Relaxed structures from a DFT study of interstitial B at the Σ9 (221)[1-10] symmetric tilt grain boundary in CsCl-type NiAl

They can include metastable forms and reference structures, such as a clean host or a free molecule. Learned potentials proposed many of the starting structures, and made any amorphous part.

A slab (84 Al, 1 B and 84 Ni atoms), relaxed in r2SCAN with the first 21 atoms held:
169
Lattice="6.075 6.075 0 -6.075 6.075 0 0 0 39.63" pbc="T T F"
Ni -2.024 4.349 16.581
Ni 2.026 4.349 16.581
Ni 0.001 10.424 16.581
Ni -4.049 5.957 16.733
Ni 0.001 5.957 16.733
Ni 4.051 5.957 16.733
Al -2.024 2.251 17.849
Al 2.026 2.251 17.849
Al 0.001 8.326 17.849
Al 0.001 0.313 17.891
Al -2.024 6.388 17.891
Al 2.026 6.388 17.891
Al -4.049 4.27 18.435
Al 0.001 4.27 18.435
Al 4.051 4.27 18.435
Ni 0.001 2.087 19.417
Ni -2.024 8.162 19.417
Ni 2.026 8.162 19.417
Ni -4.049 6.499 19.472
Ni 0.001 6.499 19.472
Ni 4.051 6.499 19.472
Al 0.002 0.609 6.497
Al -2.023 6.684 6.497
Al 2.027 6.684 6.497
Ni -4.048 8.02 7.014
Ni 0.002 8.02 7.014
Ni 4.052 8.02 7.014
Al 0.002 3.303 7.236
Al -2.023 9.378 7.236
Al 2.027 9.378 7.236
Ni -2.023 4.576 7.86
Ni 2.027 4.576 7.86
Ni 0.002 10.651 7.86
Al -4.049 5.935 8.209
Al 0.001 5.935 8.208
Al 4.051 5.935 8.209
Ni 0.001 1.224 8.837
Ni -2.024 7.299 8.837
Ni 2.026 7.299 8.837
Al -2.025 2.573 9.284
Al 2.025 2.573 9.283
Al 0 8.648 9.283
Ni 0.001 3.939 9.694
Ni -2.024 10.014 9.694
Ni 2.026 10.014 9.694
Al -2.025 5.276 10.211
Al 2.025 5.276 10.211
Al 0 11.351 10.21
Ni -4.049 6.617 10.672
Ni 0.001 6.617 10.672
Ni 4.051 6.617 10.672
Al 0 1.906 11.177
Al -2.025 7.981 11.177
Al 2.025 7.981 11.177
Ni -2.025 3.257 11.645
Ni 2.025 3.257 11.645
Ni 0 9.332 11.645
Al -4.05 4.59 12.102
Al 0 4.59 12.103
Al 4.05 4.59 12.102
Ni -2.026 5.953 12.624
Ni 2.024 5.953 12.624
Ni -0.001 12.028 12.624
Al -4.05 7.306 13.047
Al 0 7.306 13.047
Al 4.05 7.306 13.047
Ni -0.001 2.539 13.568
Ni -2.026 8.614 13.568
Ni 2.025 8.614 13.568
Al -2.025 3.952 14.038
Al 2.025 3.952 14.038
Al 0 10.027 14.038
Ni -4.052 5.315 14.409
Ni -0.001 5.315 14.409
Ni 4.049 5.315 14.409
Al 0 0.491 15.147
Al -2.025 6.566 15.147
Al 2.025 6.566 15.147
Ni -4.051 8.033 15.359
Ni -0.001 8.033 15.359
Ni 4.049 8.033 15.359
Al 0.001 3.278 15.898
Al -2.024 9.353 15.898
Al 2.026 9.353 15.898
Al -2.023 5.572 20.415
Al 2.026 5.572 20.415
Al 0.001 11.649 20.41
Al -2.026 2.723 20.872
Al 2.029 2.722 20.872
Ni -4.05 4.19 20.867
Ni 0.001 4.19 20.869
Ni 4.051 4.19 20.867
Al 0.001 8.795 20.873
Ni 0.002 1.585 21.793
Ni -2.021 7.651 21.799
Ni 2.024 7.651 21.799
Al 0.002 6.247 22.141
Al -4.048 6.251 22.134
Al 4.053 6.252 22.134
Ni -2.027 4.803 22.67
Ni 2.031 4.804 22.671
Ni 0.002 10.871 22.653
Al 0.003 3.516 23.168
Al -2.02 9.587 23.166
Al 2.025 9.588 23.167
Ni -2.028 2.159 23.57
Ni 2.032 2.159 23.57
Ni 0.002 8.225 23.575
Al 0.003 0.797 24.071
Al -2.021 6.865 24.096
Al 2.026 6.865 24.096
Ni -4.049 5.533 24.537
Ni 4.054 5.532 24.536
Ni 0.003 5.524 24.552
Al 0.003 10.252 25.035
Al -2.024 4.18 25.057
Al 2.03 4.18 25.057
Ni 0.003 2.828 25.515
Ni -2.017 8.901 25.52
Ni 2.023 8.901 25.52
Al -4.04 7.567 25.97
Al 0.003 7.551 25.984
Al 4.047 7.566 25.97
Ni 0.004 0.143 26.444
Ni -2.017 6.203 26.516
Ni 2.026 6.203 26.516
Al -4.042 4.856 26.927
Al 0.004 4.866 26.938
Al 4.05 4.856 26.927
Ni 0.004 9.608 27.413
Ni -2.018 3.546 27.456
Ni 2.026 3.546 27.456
Al 0.004 2.122 27.878
Al -2.016 8.217 27.884
Al 2.024 8.218 27.884
Ni 4.032 6.85 28.298
Ni -4.025 6.85 28.299
Ni 0.005 6.863 28.35
Al 0.004 11.664 28.859
Al -2.006 5.551 29.078
Al 2.015 5.551 29.079
Ni 0.006 4.083 29.223
Ni -4.05 4.12 29.271
Ni 4.062 4.12 29.27
Al -2.038 2.764 29.803
Al 2.05 2.764 29.803
Al 0.006 8.951 29.774
Ni -1.947 7.739 30.307
Ni 1.96 7.739 30.307
Ni 0.007 1.632 30.353
Ni -3.99 6.223 30.603
Ni 4.006 6.222 30.602
Ni 0.007 6.111 30.656
Al 0.008 11.595 31.462
Al 0.008 3.8 31.634
Al -2.098 9.703 31.777
Al 2.114 9.702 31.777
Al -2.081 6.032 32.02
Al 2.097 6.032 32.02
Al 0.006 7.831 32.274
Al -1.659 1.727 32.403
Al 1.673 1.726 32.403
Ni -1.973 3.979 33.091
Ni 1.989 3.978 33.09
Ni -4.236 5.578 33.12
Ni 0.008 5.571 33.127
Ni 4.254 5.58 33.12
Ni 0.008 9.999 33.121
B 0.009 11.907 33.665

A slab (84 Al, 1 B and 84 Ni atoms), relaxed in r2SCAN with the first 21 atoms held:
169
Lattice="6.075 6.075 0 -6.075 6.075 0 0 0 39.63" pbc="T T F"
Ni -2.024 4.349 16.581
Ni 2.026 4.349 16.581
Ni 0.001 10.424 16.581
Ni -4.049 5.957 16.733
Ni 0.001 5.957 16.733
Ni 4.051 5.957 16.733
Al -2.024 2.251 17.849
Al 2.026 2.251 17.849
Al 0.001 8.326 17.849
Al 0.001 0.313 17.891
Al -2.024 6.388 17.891
Al 2.026 6.388 17.891
Al -4.049 4.27 18.435
Al 0.001 4.27 18.435
Al 4.051 4.27 18.435
Ni 0.001 2.087 19.417
Ni -2.024 8.162 19.417
Ni 2.026 8.162 19.417
Ni -4.049 6.499 19.472
Ni 0.001 6.499 19.472
Ni 4.051 6.499 19.472
Al 0.003 0.61 6.496
Al -2.022 6.685 6.496
Al 2.028 6.685 6.496
Ni -4.047 8.02 7.013
Ni 0.003 8.02 7.013
Ni 4.053 8.02 7.014
Al 0.002 3.304 7.236
Al -2.023 9.379 7.236
Al 2.027 9.379 7.236
Ni -2.023 4.577 7.86
Ni 2.027 4.577 7.86
Ni 0.003 10.652 7.86
Al -4.048 5.936 8.208
Al 0.002 5.936 8.208
Al 4.052 5.936 8.208
Ni 0.002 1.225 8.837
Ni -2.023 7.3 8.837
Ni 2.027 7.3 8.837
Al -2.024 2.574 9.283
Al 2.026 2.574 9.283
Al 0.001 8.649 9.283
Ni 0.001 3.94 9.694
Ni -2.024 10.015 9.694
Ni 2.026 10.015 9.694
Al -2.024 5.277 10.21
Al 2.026 5.277 10.21
Al 0.001 11.352 10.21
Ni -4.049 6.618 10.672
Ni 0.001 6.618 10.672
Ni 4.051 6.618 10.672
Al 0.001 1.907 11.177
Al -2.024 7.982 11.177
Al 2.026 7.982 11.177
Ni -2.024 3.257 11.645
Ni 2.026 3.257 11.645
Ni 0.001 9.332 11.645
Al -4.049 4.591 12.102
Al 0.001 4.591 12.102
Al 4.051 4.591 12.102
Ni -2.025 5.954 12.623
Ni 2.025 5.954 12.623
Ni 0 12.028 12.623
Al -4.05 7.306 13.047
Al 0 7.306 13.047
Al 4.05 7.306 13.047
Ni 0 2.539 13.568
Ni -2.025 8.615 13.568
Ni 2.025 8.614 13.568
Al -2.025 3.953 14.038
Al 2.025 3.953 14.038
Al 0 10.028 14.038
Ni -4.051 5.316 14.409
Ni -0.001 5.316 14.409
Ni 4.049 5.316 14.409
Al 0 0.491 15.147
Al -2.025 6.566 15.147
Al 2.025 6.566 15.147
Ni -4.051 8.033 15.359
Ni -0.001 8.033 15.359
Ni 4.049 8.033 15.359
Al 0.001 3.279 15.898
Al -2.024 9.354 15.898
Al 2.026 9.354 15.898
Al -2.024 5.571 20.412
Al 2.025 5.572 20.412
Al 0.002 11.647 20.412
Al -2.025 2.721 20.874
Al 2.026 2.721 20.873
Ni -4.051 4.189 20.869
Ni 0.001 4.189 20.869
Ni 4.049 4.19 20.866
Al 0 8.796 20.873
Ni 0.002 1.579 21.799
Ni -2.025 7.651 21.796
Ni 2.023 7.653 21.799
Al -4.049 6.249 22.137
Al 0.001 6.249 22.137
Al 4.051 6.252 22.13
Ni -2.024 4.797 22.662
Ni 2.026 4.803 22.663
Ni 0.001 10.877 22.663
Al 0.002 3.513 23.171
Al -2.024 9.586 23.165
Al 2.025 9.587 23.17
Ni -2.025 2.153 23.573
Ni 2.025 2.153 23.576
Ni 0 8.228 23.576
Al 0.001 0.793 24.095
Al -2.025 6.865 24.089
Al 2.025 6.868 24.094
Ni -4.05 5.533 24.542
Ni 0 5.533 24.543
Ni 4.05 5.536 24.523
Al -2.025 4.177 25.045
Al 2.025 4.18 25.044
Al 0 10.255 25.044
Ni 0.001 2.825 25.528
Ni -2.025 8.894 25.515
Ni 2.024 8.899 25.528
Al -4.051 7.562 25.982
Al 0 7.562 25.982
Al 4.05 7.56 25.982
Ni 0.004 0.129 26.51
Ni -2.025 6.201 26.493
Ni 2.021 6.205 26.508
Al -4.05 4.857 26.926
Al -0.001 4.857 26.926
Al 4.049 4.868 26.886
Ni -2.025 3.551 27.429
Ni 2.026 3.558 27.432
Ni -0.002 9.633 27.432
Al -0.003 2.13 27.897
Al -2.026 8.191 27.882
Al 2.027 8.204 27.897
Ni -4.054 6.828 28.313
Ni 0.003 6.828 28.313
Ni 4.051 6.82 28.319
Al -2.026 5.583 29.056
Al 2.027 5.583 29.102
Al -0.002 11.658 29.103
Ni -4.054 4.13 29.246
Ni 0.006 4.131 29.247
Ni 4.051 4.133 29.158
Al -2.025 2.819 29.742
Al 2.02 2.784 29.743
Al 0.005 8.858 29.744
Ni -0.013 1.721 30.379
Ni -2.025 7.79 30.379
Ni 2.038 7.795 30.38
Ni -4.064 6.211 30.645
Ni 0.017 6.212 30.645
Ni 4.051 6.207 30.653
Al -2.023 9.964 31.502
Al 0.049 3.768 31.716
Al 1.979 9.844 31.715
Al -2.024 5.919 31.898
Al 2 6.042 32.042
Al 0.027 12.118 32.043
Al 4.05 7.945 32.29
Al -3.93 7.898 32.356
Al -0.119 7.897 32.359
Ni 4.052 5.657 33.126
Ni -2.024 4.017 33.167
Ni 2.194 3.981 33.214
Ni -4.03 5.566 33.154
Ni -0.017 5.565 33.154
Ni -0.166 10.056 33.213
B -2.023 9.897 33.711

A slab (84 Al, 1 B and 84 Ni atoms), relaxed in r2SCAN with the first 21 atoms held:
169
Lattice="6.075 6.075 0 -6.075 6.075 0 0 0 39.63" pbc="T T F"
Ni -2.024 4.349 16.581
Ni 2.026 4.349 16.581
Ni 0.001 10.424 16.581
Ni -4.049 5.957 16.733
Ni 0.001 5.957 16.733
Ni 4.051 5.957 16.733
Al -2.024 2.251 17.849
Al 2.026 2.251 17.849
Al 0.001 8.326 17.849
Al 0.001 0.313 17.891
Al -2.024 6.388 17.891
Al 2.026 6.388 17.891
Al -4.049 4.27 18.435
Al 0.001 4.27 18.435
Al 4.051 4.27 18.435
Ni 0.001 2.087 19.417
Ni -2.024 8.162 19.417
Ni 2.026 8.162 19.417
Ni -4.049 6.499 19.472
Ni 0.001 6.499 19.472
Ni 4.051 6.499 19.472
Al 3.85 4.4 6.351
Al -0.235 0.519 6.487
Al -1.913 6.667 6.495
Al 2.163 6.7 6.473
Ni 0.102 7.982 6.951
Ni -3.469 8.429 7.039
Ni -1.977 2.05 7.073
Al 2.057 9.408 7.247
Al 0.083 3.258 7.279
B -1.567 8.835 7.628
Ni -0.147 10.537 7.686
Ni -2.019 4.627 7.879
Ni 2.015 4.667 7.876
Al -4.094 5.992 8.112
Al 0.038 5.942 8.211
Al 4.041 6.057 8.422
Ni 0.001 1.241 8.833
Ni 2.045 7.317 8.842
Ni -2.027 7.256 8.854
Al -2.018 2.614 9.34
Al 1.978 2.562 9.309
Al 0.042 8.627 9.277
Ni -2.039 9.885 9.378
Ni 0.011 3.972 9.707
Ni 2.009 10.037 9.682
Al -2.032 5.266 10.238
Al 2.061 5.267 10.234
Al -0.046 11.311 10.155
Ni -4.09 6.583 10.628
Ni 0.011 6.607 10.666
Ni 4.052 6.655 10.783
Al 0.001 1.91 11.18
Al -2.032 7.984 11.157
Al 2.032 7.991 11.183
Ni 0.014 9.315 11.645
Ni 2.015 3.244 11.671
Ni -2.013 3.261 11.703
Al -4.058 4.592 12.098
Al 0.012 4.598 12.114
Al 4.053 4.559 12.059
Ni -2.024 5.946 12.629
Ni 2.045 5.955 12.625
Ni -0.017 12.013 12.587
Al -4.057 7.29 13.03
Al 0.004 7.302 13.043
Al 4.057 7.308 13.096
Ni -2.028 8.61 13.544
Ni 0.003 2.546 13.575
Ni 2.03 8.623 13.574
Al 2.031 3.953 14.041
Al -0.001 10.025 14.029
Al -2.021 3.967 14.062
Ni -4.062 5.32 14.404
Ni 0.019 5.325 14.414
Ni 4.057 5.297 14.403
Al -0.004 0.487 15.143
Al -2.025 6.568 15.146
Al 2.036 6.567 15.151
Ni -4.053 8.028 15.349
Ni 0 8.033 15.353
Ni 4.052 8.043 15.372
Al 0.005 3.28 15.903
Al -2.024 9.35 15.892
Al 2.023 9.358 15.902
Al -2.024 5.569 20.411
Al 2.026 5.569 20.411
Al 0.001 11.643 20.411
Al -2.025 2.72 20.874
Al 2.025 2.719 20.875
Ni -4.051 4.188 20.867
Ni -0.001 4.188 20.867
Ni 4.049 4.187 20.867
Al 0 8.794 20.875
Ni -0.001 1.574 21.795
Ni -2.026 7.649 21.796
Ni 2.024 7.649 21.796
Al -4.05 6.246 22.135
Al 0 6.246 22.135
Al 4.05 6.246 22.135
Ni -2.026 4.797 22.661
Ni 2.025 4.795 22.661
Ni -0.001 10.87 22.661
Al -0.001 3.508 23.167
Al -2.026 9.583 23.167
Al 2.024 9.583 23.167
Ni -2.026 2.15 23.572
Ni 2.023 2.15 23.573
Ni -0.001 8.225 23.573
Al -0.001 0.788 24.089
Al -2.026 6.863 24.09
Al 2.024 6.863 24.089
Ni -4.052 5.529 24.538
Ni -0.002 5.529 24.538
Ni 4.048 5.528 24.537
Al -2.027 4.176 25.044
Al 2.023 4.175 25.044
Al -0.002 10.25 25.044
Ni -0.002 2.821 25.522
Ni -2.027 8.896 25.522
Ni 2.023 8.896 25.522
Al -4.052 7.557 25.977
Al -0.003 7.557 25.977
Al 4.048 7.557 25.976
Ni -0.002 0.124 26.499
Ni -2.027 6.199 26.499
Ni 2.023 6.199 26.498
Al -4.053 4.854 26.919
Al -0.003 4.854 26.918
Al 4.047 4.854 26.919
Ni -2.028 3.546 27.431
Ni 2.022 3.547 27.431
Ni -0.003 9.622 27.432
Al -0.004 2.12 27.889
Al -2.029 8.195 27.889
Al 2.021 8.195 27.889
Ni -4.053 6.826 28.304
Ni -0.003 6.826 28.304
Ni 4.046 6.827 28.304
Al -2.028 5.576 29.068
Al 2.022 5.576 29.068
Al -0.003 11.651 29.068
Ni -4.052 4.115 29.227
Ni -0.002 4.115 29.227
Ni 4.048 4.115 29.227
Al -2.028 2.796 29.746
Al 2.022 2.796 29.746
Al -0.003 8.871 29.747
Ni -0.003 1.708 30.372
Ni -2.028 7.783 30.372
Ni 2.022 7.783 30.372
Ni -4.052 6.184 30.623
Ni -0.002 6.184 30.623
Ni 4.048 6.184 30.623
Al -0.003 3.771 31.683
Al -2.027 9.846 31.683
Al 2.022 9.846 31.683
Al -2.027 5.976 31.944
Al 2.023 5.976 31.944
Al -0.002 12.051 31.944
Al -4.053 7.88 32.301
Al -0.003 7.88 32.301
Al 4.047 7.88 32.301
Ni -2.028 3.999 33.118
Ni 2.022 3.999 33.119
Ni -4.051 5.573 33.133
Ni -0.002 5.573 33.133
Ni 4.048 5.573 33.133
Ni -0.003 10.074 33.119

A slab (84 Al, 1 B and 84 Ni atoms), relaxed in r2SCAN with the first 21 atoms held:
169
Lattice="6.075 6.075 0 -6.075 6.075 0 0 0 39.63" pbc="T T F"
Ni -2.024 4.349 16.581
Ni 2.026 4.349 16.581
Ni 0.001 10.424 16.581
Ni -4.049 5.957 16.733
Ni 0.001 5.957 16.733
Ni 4.051 5.957 16.733
Al -2.024 2.251 17.849
Al 2.026 2.251 17.849
Al 0.001 8.326 17.849
Al 0.001 0.313 17.891
Al -2.024 6.388 17.891
Al 2.026 6.388 17.891
Al -4.049 4.27 18.435
Al 0.001 4.27 18.435
Al 4.051 4.27 18.435
Ni 0.001 2.087 19.417
Ni -2.024 8.162 19.417
Ni 2.026 8.162 19.417
Ni -4.049 6.499 19.472
Ni 0.001 6.499 19.472
Ni 4.051 6.499 19.472
Al 0.003 0.61 6.496
Al -2.022 6.685 6.496
Al 2.028 6.685 6.497
Ni -4.047 8.02 7.013
Ni 0.003 8.02 7.013
Ni 4.053 8.02 7.013
Al 0.002 3.304 7.236
Al -2.023 9.379 7.236
Al 2.027 9.379 7.236
Ni -2.022 4.577 7.86
Ni 2.028 4.577 7.86
Ni 0.003 10.652 7.86
Al -4.048 5.935 8.208
Al 0.002 5.935 8.208
Al 4.052 5.936 8.208
Ni 0.002 1.224 8.837
Ni -2.023 7.299 8.837
Ni 2.027 7.299 8.837
Al -2.024 2.574 9.283
Al 2.026 2.574 9.283
Al 0.001 8.649 9.283
Ni 0.002 3.94 9.694
Ni -2.023 10.015 9.694
Ni 2.027 10.015 9.694
Al -2.024 5.277 10.21
Al 2.026 5.277 10.21
Al 0.001 11.351 10.21
Ni -4.049 6.618 10.672
Ni 0.001 6.618 10.672
Ni 4.051 6.618 10.672
Al 0.001 1.906 11.177
Al -2.024 7.981 11.177
Al 2.026 7.981 11.177
Ni -2.024 3.257 11.645
Ni 2.026 3.257 11.645
Ni 0.001 9.332 11.645
Al -4.049 4.59 12.102
Al 0.001 4.59 12.102
Al 4.051 4.59 12.102
Ni -2.025 5.953 12.623
Ni 2.025 5.953 12.624
Ni 0 12.028 12.623
Al -4.05 7.306 13.047
Al 0 7.306 13.047
Al 4.05 7.306 13.047
Ni 0 2.539 13.568
Ni -2.025 8.614 13.568
Ni 2.025 8.614 13.568
Al -2.025 3.952 14.038
Al 2.025 3.952 14.038
Al 0 10.027 14.038
Ni -4.051 5.316 14.409
Ni -0.001 5.315 14.409
Ni 4.049 5.316 14.409
Al 0 0.491 15.147
Al -2.025 6.566 15.147
Al 2.025 6.566 15.147
Ni -4.051 8.033 15.358
Ni -0.001 8.033 15.359
Ni 4.049 8.033 15.359
Al 0.001 3.279 15.898
Al -2.024 9.354 15.898
Al 2.026 9.354 15.897
Al -2.022 5.575 20.412
Al 2.026 5.568 20.413
Al -0.001 11.649 20.412
Al -2.026 2.722 20.872
Al 2.025 2.722 20.873
Ni -4.051 4.193 20.859
Ni -0.003 4.188 20.87
Ni 4.051 4.187 20.871
Al 0.002 8.796 20.873
Ni -0.006 1.581 21.801
Ni 2.025 7.647 21.796
Ni -2.02 7.656 21.802
Al 0.001 6.247 22.141
Al 4.05 6.247 22.142
Al -4.049 6.257 22.123
Ni -2.024 4.806 22.661
Ni 2.025 4.795 22.666
Ni -0.001 10.881 22.66
Al 0 3.516 23.176
Al -2.024 9.591 23.177
Al 2.025 9.589 23.152
Ni -2.027 2.157 23.575
Ni 2.025 2.155 23.575
Ni 0.002 8.231 23.575
Al -0.004 0.797 24.097
Al -2.021 6.872 24.098
Al 2.025 6.862 24.085
Ni -4.05 5.54 24.505
Ni 0.004 5.539 24.561
Ni 4.046 5.539 24.563
Al -2.02 4.188 25.032
Al -0.006 10.262 25.032
Al 2.025 4.176 25.051
Ni -0.006 2.827 25.538
Ni -2.021 8.903 25.54
Ni 2.024 8.892 25.49
Al -4.051 7.558 25.976
Al -0.002 7.571 25.983
Al 4.05 7.571 25.983
Ni -0.017 0.13 26.517
Ni -2.008 6.203 26.519
Ni 2.025 6.213 26.491
Al -4.051 4.856 26.848
Al 0.015 4.852 26.954
Al 4.035 4.853 26.955
Ni 2.025 3.53 27.426
Ni -2.018 3.579 27.402
Ni -0.008 9.652 27.403
Al -0.002 2.126 27.926
Al -2.026 8.2 27.928
Al 2.024 8.218 27.883
Ni -4.052 6.76 28.273
Ni 0.007 6.836 28.295
Ni 4.042 6.838 28.297
Ni -4.05 4.208 29.133
Al 2.024 5.603 29.074
Al -1.999 5.641 29.179
Al -0.029 11.714 29.179
Ni 0.032 4.133 29.301
Ni 4.018 4.133 29.301
Al 2.023 2.687 29.677
Al -2.025 2.847 29.672
Al -0.003 8.92 29.673
Ni 2.025 7.947 30.405
Ni -0.069 1.789 30.538
Ni -1.961 7.868 30.545
Ni 0.116 6.219 30.659
Ni 3.932 6.216 30.659
Ni -4.05 6.319 30.652
Ni 2.026 4.409 31.371
Al 2.026 10.105 31.495
B 2.025 6.395 31.58
Al -0.277 3.963 31.823
Al -1.747 10.041 31.825
Al -1.919 6.051 32.14
Al 5.97 6.054 32.141
Al 2.021 2.049 32.249
Al -0.084 8.016 32.198
Al 4.133 8.016 32.196
Ni 0.773 5.974 33.013
Ni 3.276 5.975 33.015
Ni -4.049 5.849 33.111
Ni -2.479 3.949 33.209
Ni 0.455 10.026 33.209
Al 2.025 8.1 33.707

A slab (84 Al and 84 Ni atoms), relaxed in r2SCAN with the first 21 atoms held:
168
Lattice="6.075 6.075 0 -6.075 6.075 0 0 0 39.63" pbc="T T F"
Ni -2.024 4.349 16.581
Ni 2.026 4.349 16.581
Ni 0.001 10.424 16.581
Ni -4.049 5.957 16.733
Ni 0.001 5.957 16.733
Ni 4.051 5.957 16.733
Al -2.024 2.251 17.849
Al 2.026 2.251 17.849
Al 0.001 8.326 17.849
Al 0.001 0.313 17.891
Al -2.024 6.388 17.891
Al 2.026 6.388 17.891
Al -4.049 4.27 18.435
Al 0.001 4.27 18.435
Al 4.051 4.27 18.435
Ni 0.001 2.087 19.417
Ni -2.024 8.162 19.417
Ni 2.026 8.162 19.417
Ni -4.049 6.499 19.472
Ni 0.001 6.499 19.472
Ni 4.051 6.499 19.472
Al 0.002 0.61 6.496
Al -2.023 6.685 6.496
Al 2.027 6.684 6.496
Ni -4.047 8.02 7.014
Ni 0.003 8.02 7.014
Ni 4.053 8.02 7.014
Al 0.002 3.304 7.236
Al -2.023 9.379 7.236
Al 2.027 9.379 7.236
Ni -2.023 4.577 7.86
Ni 2.027 4.577 7.861
Ni 0.002 10.652 7.86
Al -4.049 5.935 8.209
Al 0.001 5.935 8.208
Al 4.051 5.935 8.208
Ni 0.002 1.224 8.837
Ni -2.023 7.299 8.837
Ni 2.027 7.299 8.837
Al -2.024 2.574 9.283
Al 2.026 2.574 9.283
Al 0.001 8.648 9.283
Ni 0.001 3.94 9.694
Ni -2.024 10.014 9.694
Ni 2.026 10.014 9.694
Al -2.024 5.277 10.211
Al 2.026 5.277 10.211
Al 0.001 11.351 10.211
Ni -4.049 6.618 10.672
Ni 0.001 6.618 10.672
Ni 4.051 6.618 10.672
Al 0.001 1.906 11.177
Al -2.024 7.981 11.177
Al 2.026 7.981 11.177
Ni -2.025 3.257 11.645
Ni 2.025 3.257 11.645
Ni 0 9.332 11.645
Al -4.05 4.59 12.102
Al 0 4.59 12.102
Al 4.05 4.59 12.102
Ni -2.026 5.953 12.623
Ni 2.024 5.953 12.624
Ni 0 12.028 12.623
Al -4.05 7.306 13.047
Al 0 7.306 13.047
Al 4.05 7.306 13.047
Ni 0 2.539 13.568
Ni -2.025 8.614 13.568
Ni 2.025 8.614 13.568
Al -2.025 3.952 14.038
Al 2.025 3.952 14.038
Al 0 10.027 14.038
Ni -4.051 5.316 14.409
Ni -0.001 5.315 14.409
Ni 4.049 5.315 14.409
Al 0 0.491 15.147
Al -2.025 6.566 15.147
Al 2.025 6.566 15.147
Ni -4.051 8.033 15.359
Ni -0.001 8.033 15.359
Ni 4.049 8.033 15.359
Al 0.001 3.278 15.898
Al -2.024 9.353 15.898
Al 2.026 9.354 15.898
Al -2.023 5.573 20.414
Al 2.026 5.574 20.413
Al 0 11.648 20.414
Al -2.025 2.723 20.872
Al 2.025 2.722 20.87
Ni -4.051 4.191 20.864
Ni -0.001 4.189 20.869
Ni 4.05 4.189 20.869
Al 0.001 8.798 20.872
Ni -0.004 1.579 21.799
Ni -2.021 7.654 21.8
Ni 2.025 7.657 21.799
Al -4.049 6.253 22.13
Al 0.002 6.25 22.139
Al 4.049 6.251 22.139
Ni -2.023 4.809 22.667
Ni 2.025 4.796 22.66
Ni -0.001 10.884 22.667
Al -0.002 3.517 23.173
Al -2.022 9.592 23.173
Al 2.026 9.595 23.165
Ni -2.027 2.162 23.574
Ni 2.025 2.158 23.564
Ni 0.002 8.237 23.574
Al -0.002 0.798 24.094
Al -2.022 6.873 24.095
Al 2.026 6.867 24.086
Ni -4.049 5.546 24.532
Ni 0.002 5.538 24.55
Ni 4.05 5.538 24.552
Al -2.026 4.189 25.049
Al 2.026 4.179 25.037
Al 0.002 10.264 25.049
Ni -0.009 2.827 25.532
Ni -2.015 8.902 25.532
Ni 2.025 8.898 25.509
Al -4.05 7.574 25.968
Al 0.003 7.574 25.971
Al 4.048 7.575 25.971
Ni -0.001 0.146 26.518
Ni -2.022 6.221 26.519
Ni 2.026 6.201 26.494
Al -0.005 4.844 26.93
Al 4.056 4.844 26.931
Al -4.05 4.869 26.887
Ni -2.036 3.564 27.444
Ni 2.026 3.552 27.405
Ni 0.013 9.637 27.443
Al -0.007 2.151 27.936
Al -2.017 8.225 27.936
Al 2.026 8.192 27.916
Ni -4.05 6.839 28.269
Ni -0.013 6.817 28.253
Ni 4.064 6.817 28.254
Al 2.026 5.652 29.051
Ni -4.048 4.179 29.167
Al -2.035 5.642 29.16
Al 0.012 11.717 29.159
Ni 0.014 4.183 29.286
Ni 4.04 4.182 29.287
Al -2.086 2.771 29.709
Al 2.026 2.791 29.672
Al 0.065 8.844 29.709
Ni -0.026 1.872 30.544
Ni -1.996 7.949 30.546
Ni -0.015 6.286 30.608
Ni 4.071 6.285 30.61
Ni -4.048 6.372 30.647
Ni 2.028 7.772 30.793
Ni 2.03 4.632 31.278
Al -4.047 4.067 31.515
Al -0.235 4.059 31.804
Al -1.782 10.133 31.806
Al -1.943 6.097 32.103
Al 5.999 6.098 32.107
Al -1.835 2.022 32.246
Al 2.026 2.165 32.22
Al -0.184 8.095 32.247
Ni 0.846 6.109 32.814
Ni 3.217 6.109 32.819
Ni -4.046 5.932 33.11
Ni -2.451 4.032 33.215
Ni 0.433 10.107 33.215
Al 2.028 8.173 33.578
